Relaxed structures from a DFT study of TiCpN adsorbed on N/Ti-terminated TiN(100)

They can include metastable forms and reference structures, such as a clean host or a free molecule. Learned potentials proposed many of the starting structures, and made any amorphous part.

A slab (C5H5N49Ti49, net moment 1.1 μB), relaxed in rev-vdW-DF2 with the first 48 atoms held:
108
Lattice="10.7848 0 0 -4.148 9.9552 0 0 0 25" pbc="T T F"
N 0.01 0 6
Ti 2.084 0.415 6
N 4.158 0.83 6
Ti 6.232 1.244 6
N 8.306 1.659 6
Ti -0.405 2.074 6
N 1.669 2.489 6
Ti 3.743 2.904 6
N 5.817 3.318 6
Ti 7.891 3.733 6
N -0.82 4.148 6
Ti 1.254 4.563 6
N 3.328 4.978 6
Ti 5.402 5.392 6
N 7.476 5.807 6
Ti -1.234 6.222 6
N 0.84 6.637 6
Ti 2.914 7.052 6
N 4.988 7.466 6
Ti 7.062 7.881 6
N -1.649 8.296 6
Ti 0.425 8.711 6
N 2.499 9.126 6
Ti 4.573 9.54 6
Ti 0.01 0 8.115
N 2.084 0.415 8.115
Ti 4.158 0.83 8.115
N 6.232 1.244 8.115
Ti 8.306 1.659 8.115
N -0.405 2.074 8.115
Ti 1.669 2.489 8.115
N 3.743 2.904 8.115
Ti 5.817 3.318 8.115
N 7.891 3.733 8.115
Ti -0.82 4.148 8.115
N 1.254 4.563 8.115
Ti 3.328 4.978 8.115
N 5.402 5.392 8.115
Ti 7.476 5.807 8.115
N -1.234 6.222 8.115
Ti 0.84 6.637 8.115
N 2.914 7.052 8.115
Ti 4.988 7.466 8.115
N 7.062 7.881 8.115
Ti -1.649 8.296 8.115
N 0.425 8.711 8.115
Ti 2.499 9.126 8.115
N 4.573 9.54 8.115
Ti 2.064 0.454 10.22
N 4.156 0.831 10.24
Ti 6.245 1.246 10.226
N 8.316 1.662 10.248
Ti 3.705 2.893 10.21
N 5.811 3.318 10.242
Ti 7.912 3.726 10.229
Ti 1.251 4.52 10.218
N 3.329 4.979 10.24
Ti 5.41 5.395 10.212
N 7.478 5.804 10.238
Ti -1.236 6.211 10.215
N 0.842 6.632 10.241
Ti 2.916 7.057 10.212
N 4.988 7.467 10.239
Ti 7.062 7.881 10.219
N -1.648 8.303 10.242
Ti 0.423 8.72 10.208
N 2.499 9.126 10.235
Ti 4.577 9.551 10.23
N 0.01 -0.001 10.254
Ti -0.385 2.079 10.309
N 1.664 2.487 10.268
N -0.817 4.146 10.252
Ti 4.169 0.819 12.229
Ti 5.814 3.34 12.223
Ti 3.331 4.991 12.228
Ti 7.466 5.811 12.231
Ti 0.853 6.655 12.225
Ti 4.977 7.455 12.23
Ti -1.632 8.284 12.227
Ti 2.495 9.108 12.225
N 2.108 0.387 12.331
Ti 8.226 1.641 12.276
Ti -0.83 4.221 12.274
N 1.27 4.598 12.33
Ti 6.661 9.88 12.274
N 6.215 1.243 12.38
N -0.426 2.066 12.436
N 3.771 2.913 12.355
N 7.878 3.743 12.375
N 5.402 5.393 12.381
N -1.23 6.227 12.387
N 2.913 7.05 12.38
N 7.065 7.877 12.39
N 0.424 8.709 12.376
N 4.563 9.524 12.375
Ti 1.743 2.504 12.649
Ti -0.309 2.092 14.443
N 1.444 2.45 14.445
H 7.274 1.463 14.5
C 8.167 1.63 15.108
H 4.797 9.506 15.432
H 8.104 3.842 15.482
C 9 0.612 15.663
C 8.557 2.876 15.688
C 9.88 1.223 16.588
C 9.606 2.62 16.605
H -0.127 0.722 17.158
H -0.645 3.365 17.189

A slab (C5H5N49Ti49, net moment 1.1 μB), relaxed in rev-vdW-DF2 with the first 48 atoms held:
108
Lattice="10.7848 0 0 -4.148 9.9552 0 0 0 25" pbc="T T F"
N 0.01 0 6
Ti 2.084 0.415 6
N 4.158 0.83 6
Ti 6.232 1.244 6
N 8.306 1.659 6
Ti -0.405 2.074 6
N 1.669 2.489 6
Ti 3.743 2.904 6
N 5.817 3.318 6
Ti 7.891 3.733 6
N -0.82 4.148 6
Ti 1.254 4.563 6
N 3.328 4.978 6
Ti 5.402 5.392 6
N 7.476 5.807 6
Ti -1.234 6.222 6
N 0.84 6.637 6
Ti 2.914 7.052 6
N 4.988 7.466 6
Ti 7.062 7.881 6
N -1.649 8.296 6
Ti 0.425 8.711 6
N 2.499 9.126 6
Ti 4.573 9.54 6
Ti 0.01 0 8.115
N 2.084 0.415 8.115
Ti 4.158 0.83 8.115
N 6.232 1.244 8.115
Ti 8.306 1.659 8.115
N -0.405 2.074 8.115
Ti 1.669 2.489 8.115
N 3.743 2.904 8.115
Ti 5.817 3.318 8.115
N 7.891 3.733 8.115
Ti -0.82 4.148 8.115
N 1.254 4.563 8.115
Ti 3.328 4.978 8.115
N 5.402 5.392 8.115
Ti 7.476 5.807 8.115
N -1.234 6.222 8.115
Ti 0.84 6.637 8.115
N 2.914 7.052 8.115
Ti 4.988 7.466 8.115
N 7.062 7.881 8.115
Ti -1.649 8.296 8.115
N 0.425 8.711 8.115
Ti 2.499 9.126 8.115
N 4.573 9.54 8.115
N 0.01 0 10.235
Ti 2.089 0.426 10.23
Ti 6.212 1.283 10.22
N 8.304 1.661 10.24
Ti -0.392 2.075 10.226
N 1.679 2.492 10.248
Ti 7.853 3.722 10.21
N -0.826 4.148 10.242
Ti 1.275 4.556 10.229
Ti 5.399 5.349 10.218
N 7.477 5.808 10.24
Ti -1.226 6.224 10.212
N 0.841 6.634 10.238
Ti 2.912 7.041 10.215
N 4.99 7.462 10.24
Ti 7.064 7.886 10.212
N -1.649 8.296 10.239
Ti 0.425 8.711 10.219
N 2.5 9.133 10.242
Ti 4.571 9.55 10.208
N 4.158 0.829 10.254
Ti 3.763 2.909 10.309
N 5.812 3.316 10.268
N 3.331 4.975 10.252
Ti 8.317 1.648 12.229
Ti -0.823 4.169 12.223
Ti 7.479 5.821 12.228
Ti 0.829 6.641 12.231
Ti 5.001 7.485 12.224
Ti -1.66 8.285 12.231
Ti 2.516 9.114 12.227
Ti -4.142 9.937 12.225
Ti 4.173 0.755 12.275
N 6.256 1.217 12.332
Ti 1.589 2.47 12.276
Ti 3.318 5.051 12.274
N 5.418 5.428 12.33
N 2.074 0.398 12.375
N -0.422 2.073 12.379
N 3.722 2.897 12.437
N 7.919 3.743 12.355
N 1.241 4.573 12.374
N -1.235 6.222 12.381
N 2.918 7.057 12.387
N 7.061 7.879 12.38
N 0.428 8.707 12.39
N 4.572 9.539 12.376
Ti 5.891 3.333 12.649
Ti 3.837 2.933 14.444
N 5.592 3.283 14.445
H 0.652 2.235 14.495
C 1.535 2.438 15.106
H 1.414 4.656 15.422
H 2.364 0.387 15.488
C 2.391 1.455 15.69
C 1.889 3.707 15.658
C 3.246 2.112 16.608
C 2.938 3.501 16.586
H 4.033 1.645 17.195
H 3.449 4.275 17.155
